Relaxed surfaces of TiGe2 (Fddd)

Miller indices refer to the conventional cell with roughly a = 5.0 Å, b = 8.6 Å, c = 8.8 Å. A slab's termination, or an adsorbate's site, needn't be the most stable one. Unless it was free, the lattice is the bulk crystal's, which may come from another functional.

A (131) slab (16 Ge and 8 Ti atoms), relaxed in RPBE:
24
Lattice="5.1249 0 0 -1.2912 7.9595 0 0 0 22.6475" pbc="T T F"
Ge 1.295 2.172 7.247
Ge 3.763 7.556 7.376
Ti 2.605 4.872 7.601
Ge 0.033 5.37 7.652
Ge 3.831 2.561 7.974
Ti 1.245 7.892 8.09
Ge 1.241 3.783 9.701
Ti 0.013 1.118 9.788
Ge 2.638 6.467 9.809
Ge 2.567 1.569 10.37
Ti 3.836 4.173 10.357
Ge 0.047 6.832 10.414
Ge -0.047 2.77 12.234
Ge 3.849 0.074 12.277
Ti 1.289 5.429 12.291
Ge 2.487 3.135 12.838
Ti 1.278 0.525 12.859
Ge 3.884 5.819 12.946
Ti 3.88 1.71 14.557
Ge 1.293 7.042 14.674
Ge -0.033 4.232 14.996
Ti 2.52 4.731 15.047
Ge 1.362 2.046 15.271
Ge 3.829 7.43 15.401

A (131) slab with CO added as an adsorbate (1 C, 32 Ge, 1 O and 16 Ti atoms), relaxed in RPBE with the first 24 atoms held:
50
Lattice="3.8338 7.9595 0 -6.4161 7.9595 0 0 0 22.6475" pbc="T T F"
Ge -5.121 10.132 5.997
Ge 0.004 10.132 5.997
Ge -1.362 7.556 6.126
Ge -2.653 15.516 6.126
Ti -2.52 4.872 6.351
Ge 0.033 5.37 6.402
Ti -3.811 12.831 6.351
Ge -1.258 13.33 6.402
Ge -1.293 2.561 6.724
Ge -2.585 10.52 6.724
Ti -3.88 7.892 6.84
Ti 1.245 7.892 6.84
Ti 0.013 1.118 8.538
Ge 1.241 3.783 8.451
Ti -1.278 9.077 8.538
Ge -0.05 11.743 8.451
Ge -2.487 6.467 8.559
Ge 2.638 6.467 8.559
Ti -1.289 4.173 9.107
Ge -3.849 9.528 9.12
Ge 1.275 9.528 9.12
Ti -2.581 12.133 9.107
Ge -5.078 6.832 9.164
Ge 0.047 6.832 9.164
Ge -0.01 2.773 11.008
Ti -3.814 5.428 11
Ti 1.3 5.405 10.995
Ge -2.556 8.045 11.044
Ge 2.555 8.056 11.012
Ge -1.325 10.715 10.988
Ti -5.137 8.446 11.567
Ti 0.006 8.47 11.623
Ge -3.897 11.118 11.634
Ge 1.223 11.096 11.586
Ge -2.548 13.788 11.598
Ge -1.217 5.825 11.713
Ti -1.258 1.672 13.309
Ge -3.83 7.034 13.418
Ge 1.311 7.009 13.379
Ge -1.212 12.296 13.398
Ti -2.595 9.743 13.478
Ge 0.033 4.194 13.664
Ti -2.537 4.744 13.818
Ge 0.091 10.055 14.028
Ti -3.782 12.666 14.012
Ge -1.294 7.351 14.142
Ge -5.149 9.757 14.052
Ge -2.591 15.295 14.127
C -3.088 10.826 15.081
O -3.405 11.769 15.841

A (131) slab with CO added as an adsorbate (1 C, 32 Ge, 1 O and 16 Ti atoms), relaxed in RPBE with the first 24 atoms held:
50
Lattice="3.8338 7.9595 0 -6.4161 7.9595 0 0 0 22.6475" pbc="T T F"
Ge -5.121 10.132 5.997
Ge 0.004 10.132 5.997
Ge -1.362 7.556 6.126
Ge -2.653 15.516 6.126
Ti -2.52 4.872 6.351
Ge 0.033 5.37 6.402
Ti -3.811 12.831 6.351
Ge -1.258 13.33 6.402
Ge -1.293 2.561 6.724
Ge -2.585 10.52 6.724
Ti -3.88 7.892 6.84
Ti 1.245 7.892 6.84
Ti 0.013 1.118 8.538
Ge 1.241 3.783 8.451
Ti -1.278 9.077 8.538
Ge -0.05 11.743 8.451
Ge -2.487 6.467 8.559
Ge 2.638 6.467 8.559
Ti -1.289 4.173 9.107
Ge -3.849 9.528 9.12
Ge 1.275 9.528 9.12
Ti -2.581 12.133 9.107
Ge -5.078 6.832 9.164
Ge 0.047 6.832 9.164
Ge -0.042 2.775 10.985
Ti -3.828 5.438 11.042
Ti 1.295 5.437 11.049
Ge -2.555 8.043 11.019
Ge 2.568 8.04 11.023
Ge -1.326 10.741 10.995
Ti -5.125 8.487 11.575
Ti -0.003 8.485 11.603
Ge -3.919 11.095 11.577
Ge 1.206 11.102 11.58
Ge -1.235 5.838 11.689
Ge -2.527 13.784 11.703
Ti -1.241 1.717 13.305
Ti -2.527 9.675 13.308
Ge -3.83 7.056 13.412
Ge 1.313 7.053 13.433
Ge -0.028 4.235 13.703
Ge -1.32 12.194 13.748
Ti -2.603 4.74 13.788
Ti -3.9 12.685 13.848
Ge -5.054 9.991 13.996
Ge 0.079 10.003 14.023
Ge -1.291 7.436 14.141
Ge -2.549 15.429 14.165
C 1.941 5.115 15.848
O 1.628 5.319 16.946

A (131) slab (32 Ge and 16 Ti atoms), relaxed in RPBE with the first 24 atoms held:
48
Lattice="3.8338 7.9595 0 -6.4161 7.9595 0 0 0 22.6475" pbc="T T F"
Ge -5.121 10.132 5.997
Ge 0.004 10.132 5.997
Ge -1.362 7.556 6.126
Ge -2.653 15.516 6.126
Ti -2.52 4.872 6.351
Ge 0.033 5.37 6.402
Ti -3.811 12.831 6.351
Ge -1.258 13.33 6.402
Ge -1.293 2.561 6.724
Ge -2.585 10.52 6.724
Ti -3.88 7.892 6.84
Ti 1.245 7.892 6.84
Ti 0.013 1.118 8.538
Ge 1.241 3.783 8.451
Ti -1.278 9.077 8.538
Ge -0.05 11.743 8.451
Ge -2.487 6.467 8.559
Ge 2.638 6.467 8.559
Ti -1.289 4.173 9.107
Ge -3.849 9.528 9.12
Ge 1.275 9.528 9.12
Ti -2.581 12.133 9.107
Ge -5.078 6.832 9.164
Ge 0.047 6.832 9.164
Ge -0.046 2.773 10.987
Ti -3.831 5.436 11.044
Ti 1.294 5.432 11.042
Ge -2.561 8.039 11.024
Ge 2.562 8.037 11.027
Ge -1.337 10.734 10.988
Ti -5.133 8.488 11.597
Ti -0.008 8.488 11.604
Ge -3.927 11.093 11.58
Ge 1.197 11.096 11.579
Ge -1.237 5.828 11.694
Ge -2.53 13.782 11.687
Ti -1.248 1.718 13.312
Ti -2.539 9.678 13.312
Ge 1.296 7.047 13.415
Ge -3.828 7.053 13.414
Ge -0.035 4.236 13.727
Ge -1.326 12.204 13.735
Ti -2.606 4.734 13.787
Ti -3.899 12.69 13.787
Ge -5.055 10.006 14.022
Ge 0.069 10.013 14.017
Ge -1.292 7.438 14.147
Ge -2.575 15.403 14.133
